Relaxed structures from a DFT study of the gas-phase ligand exchange Al(C2H5)3 + AlH3 → AlH(C2H5)2 + AlH2(C2H5)

They can include metastable forms and fragments. Learned potentials proposed many of the starting structures.

A free molecule (1 Al, 2 C and 7 H atoms, singlet), relaxed in ωB97X-D3(BJ):
10
pbc="F F F"
Al 0.269 0.659 1.525
C 0.589 0.007 -0.288
H 1.382 -0.764 -0.235
H 1.054 0.829 -0.865
C -0.642 -0.538 -1.027
H -0.403 -0.892 -2.044
H -1.097 -1.385 -0.487
H -1.429 0.228 -1.125
H -1.192 0.615 2.154
H 1.469 1.241 2.392

The products' complex (2 Al, 6 C and 18 H atoms, singlet), relaxed in ωB97X-D3(BJ):
26
pbc="F F F"
Al 0.637 1.004 -0.331
C 1.804 2.335 0.489
H 2.851 1.987 0.407
H 1.764 3.262 -0.113
C 1.46 2.639 1.955
H 2.13 3.394 2.4
H 1.526 1.735 2.584
H 0.43 3.019 2.059
C 0.685 0.232 -2.13
H 1.395 0.811 -2.749
H -0.301 0.366 -2.611
C 1.072 -1.257 -2.147
H 0.352 -1.869 -1.578
H 1.112 -1.67 -3.169
H 2.062 -1.428 -1.692
C -2.305 -1.349 0.103
H -3.382 -1.121 0.2
H -2.077 -1.254 -0.973
C -2.03 -2.787 0.575
H -2.625 -3.533 0.021
H -0.969 -3.061 0.445
H -2.265 -2.918 1.645
Al -1.268 -0.02 1.091
H 0.413 -0.315 0.799
H -1.017 1.388 0.117
H -1.456 0.41 2.602

An intermediate (2 Al, 6 C and 18 H atoms, singlet), relaxed in ωB97X-D3(BJ):
26
pbc="F F F"
Al 0.478 -0.093 -0.554
C 2.135 0.338 0.389
H 2.969 0.171 -0.317
H 2.169 1.421 0.61
C 2.371 -0.474 1.673
H 3.313 -0.203 2.179
H 2.415 -1.555 1.462
H 1.558 -0.333 2.404
C -1.209 0.605 0.611
H -2.306 0.437 0.583
H -1.145 1.35 -0.211
C -0.836 1.28 1.942
H -0.956 0.588 2.788
H 0.212 1.613 1.944
H -1.464 2.164 2.138
C 0.104 0.223 -2.447
H 0.247 1.299 -2.664
H 0.876 -0.292 -3.049
C -1.295 -0.223 -2.901
H -1.447 -1.303 -2.743
H -2.093 0.289 -2.337
H -1.48 -0.021 -3.97
Al -1.269 -1.517 0.684
H -2.49 -2.068 -0.161
H 0.147 -1.777 -0.242
H -1.002 -1.92 2.19

An intermediate (2 Al, 6 C and 18 H atoms, singlet), relaxed in ωB97X-D3(BJ):
26
pbc="F F F"
Al -0.155 -0.465 0.388
C 1.382 0.089 1.46
H 1.02 0.751 2.27
H 1.779 -0.802 1.981
C 2.509 0.782 0.679
H 3.362 1.059 1.322
H 2.158 1.71 0.197
H 2.902 0.139 -0.126
C -0.623 1 -1.147
H -0.576 1.522 -0.167
H -1.702 0.864 -1.33
C -0.05 2.018 -2.161
H -0.11 1.652 -3.202
H -0.611 2.965 -2.133
H 1.009 2.233 -1.961
C -1.894 -1.002 1.094
H -2.411 -0.112 1.501
H -2.536 -1.366 0.272
C -1.776 -2.077 2.188
H -2.756 -2.375 2.599
H -1.297 -2.995 1.806
H -1.163 -1.728 3.036
Al 0.264 -0.642 -2.132
H -0.849 -1.205 -3.107
H 0.368 -1.665 -0.751
H 1.754 -0.35 -2.577
